Relaxed structures: Fm-3m Au(111) on R32 Ga7Te10(01-12)

20 cells of Au(111) on 1 of Ga7Te10(01-12), with [2-1-1] along [01-1-1]; the film is strained by +1.5% and −1.1% in the plane and −0.3% along its normal. The learned potential PET-MAD placed the film on the substrate, for up to three pairs of terminations. DFT then relaxed up to 6 Å on each side of the interface, with the rest of the substrate held and the rest of the film rigid, and the same atoms of each slab alone.

The interface (Au100Ga56Te80), relaxed in r2SCAN+rVV10:
236
Lattice="10.2237 0 0 0 14.3833 0 0 0 53.76" pbc="T T F"
Te 0.302 5.993 6.897
Te 7.864 12.611 7.727
Ga 4.647 3.674 7.791
Ga 9.065 10.288 8.007
Te 8.714 2.454 8.138
Te 7.324 8.446 8.119
Te 1.292 10.125 8.394
Te 4.728 0.679 8.499
Ga 9.472 0.109 8.582
Ga 1.19 7.513 8.649
Te 3.774 7.214 9.237
Te 2.015 3.575 9.368
Ga 6.684 1.876 9.715
Te 4.523 11.44 9.868
Te 1.132 13.74 10.174
Ga 6.935 12.198 10.27
Ga 2.994 1.349 10.357
Te 6.25 4.316 10.541
Ga 8.119 8.37 10.58
Ga 3.726 4.992 10.709
Te 10.017 6.6 10.842
Ga 4.259 9.128 10.996
Te 8.829 10.8 11.521
Te 7.218 0.077 11.646
Ga 9.834 0.29 12.186
Te 9.843 2.925 12.237
Te 6.194 7.913 12.353
Te 2.182 9.566 12.631
Te 3.702 1.228 12.861
Ga 1.039 7.192 13.099
Te 3.054 5.436 13.257
Ga 1.985 3.023 13.49
Ga 7.157 10.139 13.48
Te 5.43 11.927 14.102
Te 0.318 13.109 14.102
Ga 8.876 3.023 14.714
Ga 3.703 10.139 14.724
Te 7.806 5.436 14.948
Ga 9.821 7.192 15.106
Te 7.158 1.228 15.343
Te 8.678 9.566 15.574
Te 4.666 7.913 15.851
Te 1.009 2.889 15.971
Ga 1.062 0.242 16.055
Te 3.673 0 16.549
Te 2.024 10.773 16.7
Te 4.481 4.233 17.091
Ga 6.587 9.157 17.185
Te 0.924 6.572 17.347
Ga 6.927 4.984 17.43
Ga 2.798 8.413 17.692
Ga 7.956 1.222 17.778
Ga 3.827 12.176 18.04
Te 9.83 13.764 18.123
Ga 4.167 1.965 18.285
Te 6.273 11.425 18.379
Te 8.73 3.581 18.77
Te 7.081 7.192 18.921
Ga 9.692 7.434 19.416
Te 9.745 10.081 19.499
Te 6.088 0.721 19.619
Te 2.076 2.375 19.897
Te 3.596 8.42 20.127
Ga 0.933 0 20.365
Te 2.948 12.628 20.523
Ga 7.051 2.947 20.746
Ga 1.878 10.214 20.756
Te 5.324 4.735 21.368
Te 0.212 5.918 21.368
Ga 3.597 2.947 21.99
Ga 8.77 10.214 21.98
Te 7.7 12.628 22.214
Ga 9.715 0 22.372
Te 7.052 8.42 22.609
Te 8.572 2.375 22.84
Te 4.56 0.721 23.117
Te 0.903 10.081 23.237
Ga 0.956 7.434 23.321
Te 3.567 7.192 23.815
Te 1.918 3.581 23.966
Te 4.375 11.425 24.357
Ga 6.481 1.965 24.451
Te 0.818 13.764 24.613
Ga 6.821 12.176 24.696
Ga 2.692 1.222 24.958
Ga 7.85 8.413 25.044
Ga 3.721 4.984 25.306
Te 9.724 6.572 25.389
Te 6.167 4.233 25.645
Ga 4.061 9.157 25.551
Te 8.624 10.773 26.036
Te 6.975 0 26.187
Ga 9.586 0.242 26.681
Te 9.639 2.889 26.765
Te 5.982 7.913 26.885
Te 1.97 9.566 27.163
Te 3.49 1.228 27.393
Ga 0.827 7.192 27.63
Te 2.842 5.436 27.788
Ga 1.772 3.023 28.022
Ga 6.945 10.139 28.012
Te 5.218 11.927 28.634
Te 0.106 13.109 28.634
Ga 8.664 3.023 29.246
Ga 3.491 10.139 29.256
Te 7.594 5.436 29.48
Ga 9.609 7.192 29.637
Te 6.946 1.228 29.875
Te 8.466 9.566 30.105
Te 4.454 7.895 30.339
Te 0.793 2.907 30.508
Ga 0.83 0.248 30.604
Te 3.47 0.114 31.018
Te 1.795 10.793 31.196
Te 4.296 4.193 31.671
Ga 6.338 9.171 31.688
Ga 6.747 4.958 31.963
Te 0.701 6.594 31.972
Ga 2.607 8.45 32.184
Ga 7.704 1.257 32.332
Ga 3.72 12.22 32.325
Te 9.535 13.763 32.629
Ga 3.931 1.936 32.958
Te 6.067 11.399 32.952
Te 8.585 3.611 33.28
Ga 9.253 7.946 33.408
Te 6.796 7.2 33.478
Te 5.913 0.737 34.244
Te 9.337 10.264 34.419
Te 1.944 2.367 34.669
Te 3.375 8.538 34.658
Te 2.652 12.739 34.695
Ga 0.596 0.093 34.84
Ga 7.039 3.003 35.406
Te 4.811 4.746 35.4
Ga 1.615 10.367 35.382
Au 8.21 10.32 37.133
Au 2.933 1.636 37.226
Au 0.357 0.165 37.3
Au 5.7 0.203 37.309
Au 8.196 1.713 37.267
Au 0.399 3.184 37.309
Au 8.2 4.626 37.253
Au 0.459 6.063 37.28
Au 3.065 7.425 37.347
Au 8.298 7.506 37.264
Au 5.7 9.002 37.341
Au 5.727 11.77 37.288
Au 8.167 13.155 37.254
Au 2.842 4.587 37.354
Au 5.81 6.242 37.359
Au 0.576 8.885 37.36
Au 0.542 11.711 37.42
Au 3.216 13.187 37.373
Au 5.456 3.011 37.49
Au 3.177 10.342 37.501
Au 3.905 0.321 39.642
Au 9.031 0.283 39.699
Au 1.324 1.698 39.65
Au 6.486 1.705 39.715
Au 3.847 3.147 39.728
Au 9.007 3.15 39.707
Au 1.333 4.576 39.706
Au 6.472 4.588 39.692
Au 3.954 6.006 39.67
Au 9.027 6.023 39.701
Au 1.384 7.442 39.717
Au 6.534 7.476 39.709
Au 3.986 8.865 39.734
Au 9.063 8.922 39.687
Au 6.559 10.362 39.695
Au 9.049 11.786 39.687
Au 1.389 13.239 39.691
Au 6.512 13.236 39.706
Au 1.4 10.336 39.766
Au 3.999 11.807 39.755
Au 2.248 0.275 42.045
Au 7.36 0.275 42.045
Au 4.804 1.713 42.045
Au 9.916 1.713 42.045
Au 2.248 3.151 42.045
Au 7.36 3.151 42.045
Au 4.804 4.59 42.045
Au 9.916 4.59 42.045
Au 2.248 6.028 42.045
Au 7.36 6.028 42.045
Au 4.804 7.466 42.045
Au 9.916 7.466 42.045
Au 2.248 8.905 42.045
Au 7.36 8.905 42.045
Au 4.804 10.343 42.045
Au 9.916 10.343 42.045
Au 2.248 11.781 42.045
Au 7.36 11.781 42.045
Au 4.804 13.22 42.045
Au 9.916 13.22 42.045
Au 0.551 0.273 44.407
Au 5.663 0.273 44.407
Au 3.107 1.711 44.407
Au 8.219 1.711 44.407
Au 0.551 3.149 44.407
Au 5.663 3.149 44.407
Au 3.107 4.588 44.407
Au 8.219 4.588 44.407
Au 0.551 6.026 44.407
Au 5.663 6.026 44.407
Au 3.107 7.464 44.407
Au 8.219 7.464 44.407
Au 0.551 8.902 44.407
Au 5.663 8.902 44.407
Au 3.107 10.341 44.407
Au 8.219 10.341 44.407
Au 0.551 11.779 44.407
Au 5.663 11.779 44.407
Au 3.107 13.217 44.407
Au 8.219 13.217 44.407
Au 3.966 0.276 46.825
Au 9.078 0.276 46.825
Au 1.41 1.715 46.825
Au 6.522 1.715 46.825
Au 3.966 3.153 46.825
Au 9.078 3.153 46.825
Au 1.41 4.591 46.825
Au 6.522 4.591 46.825
Au 3.966 6.03 46.825
Au 9.078 6.03 46.825
Au 1.41 7.468 46.825
Au 6.522 7.468 46.825
Au 3.966 8.906 46.825
Au 9.078 8.906 46.825
Au 1.41 10.345 46.825
Au 6.522 10.345 46.825
Au 3.966 11.783 46.825
Au 9.078 11.783 46.825
Au 1.41 13.221 46.825
Au 6.522 13.221 46.825

The strained slab of Fm-3m Au(111) alone (Au100), relaxed in r2SCAN+rVV10:
100
Lattice="10.2237 0 0 0 14.3833 0 0 0 23.04" pbc="T T F"
Au 0.508 0.285 6.819
Au 5.62 0.285 6.819
Au 3.063 1.723 6.819
Au 8.176 1.722 6.819
Au 0.507 3.162 6.819
Au 5.62 3.161 6.819
Au 3.064 4.6 6.819
Au 8.177 4.599 6.819
Au 0.509 6.039 6.819
Au 5.621 6.037 6.819
Au 3.065 7.477 6.819
Au 8.176 7.476 6.819
Au 0.508 8.915 6.819
Au 5.62 8.914 6.819
Au 3.064 10.353 6.819
Au 8.176 10.353 6.819
Au 0.508 11.792 6.819
Au 5.62 11.791 6.819
Au 3.064 13.23 6.819
Au 8.175 13.229 6.819
Au 3.926 0.287 9.193
Au 9.038 0.287 9.193
Au 1.37 1.726 9.193
Au 6.482 1.725 9.193
Au 3.926 3.164 9.193
Au 9.038 3.163 9.194
Au 1.37 4.602 9.193
Au 6.482 4.602 9.193
Au 3.926 6.04 9.193
Au 9.038 6.04 9.193
Au 1.371 7.479 9.193
Au 6.482 7.478 9.193
Au 3.926 8.917 9.193
Au 9.038 8.917 9.193
Au 1.37 10.355 9.193
Au 6.482 10.355 9.193
Au 3.926 11.793 9.193
Au 9.038 11.794 9.193
Au 1.371 13.232 9.193
Au 6.482 13.231 9.193
Au 2.229 0.29 11.526
Au 7.341 0.29 11.526
Au 4.785 1.728 11.526
Au 9.897 1.728 11.526
Au 2.229 3.166 11.526
Au 7.341 3.166 11.526
Au 4.785 4.605 11.526
Au 9.897 4.605 11.526
Au 2.229 6.043 11.526
Au 7.341 6.043 11.526
Au 4.785 7.481 11.526
Au 9.897 7.481 11.526
Au 2.229 8.92 11.526
Au 7.341 8.92 11.526
Au 4.785 10.358 11.526
Au 9.897 10.358 11.526
Au 2.229 11.796 11.526
Au 7.341 11.796 11.526
Au 4.785 13.235 11.526
Au 9.897 13.235 11.526
Au 0.533 0.287 13.888
Au 5.645 0.287 13.888
Au 3.089 1.726 13.888
Au 8.2 1.726 13.888
Au 0.533 3.164 13.888
Au 5.645 3.164 13.888
Au 3.089 4.602 13.888
Au 8.2 4.602 13.888
Au 0.533 6.041 13.888
Au 5.645 6.041 13.888
Au 3.089 7.479 13.888
Au 8.2 7.479 13.888
Au 0.533 8.917 13.888
Au 5.645 8.917 13.888
Au 3.089 10.356 13.888
Au 8.2 10.356 13.888
Au 0.533 11.794 13.888
Au 5.645 11.794 13.888
Au 3.089 13.232 13.888
Au 8.2 13.232 13.888
Au 3.948 0.291 16.306
Au 9.06 0.291 16.306
Au 1.392 1.73 16.306
Au 6.504 1.73 16.306
Au 3.948 3.168 16.306
Au 9.06 3.168 16.306
Au 1.392 4.606 16.306
Au 6.504 4.606 16.306
Au 3.948 6.045 16.306
Au 9.06 6.045 16.306
Au 1.392 7.483 16.306
Au 6.504 7.483 16.306
Au 3.948 8.921 16.306
Au 9.06 8.921 16.306
Au 1.392 10.36 16.306
Au 6.504 10.36 16.306
Au 3.948 11.798 16.306
Au 9.06 11.798 16.306
Au 1.392 13.236 16.306
Au 6.504 13.236 16.306
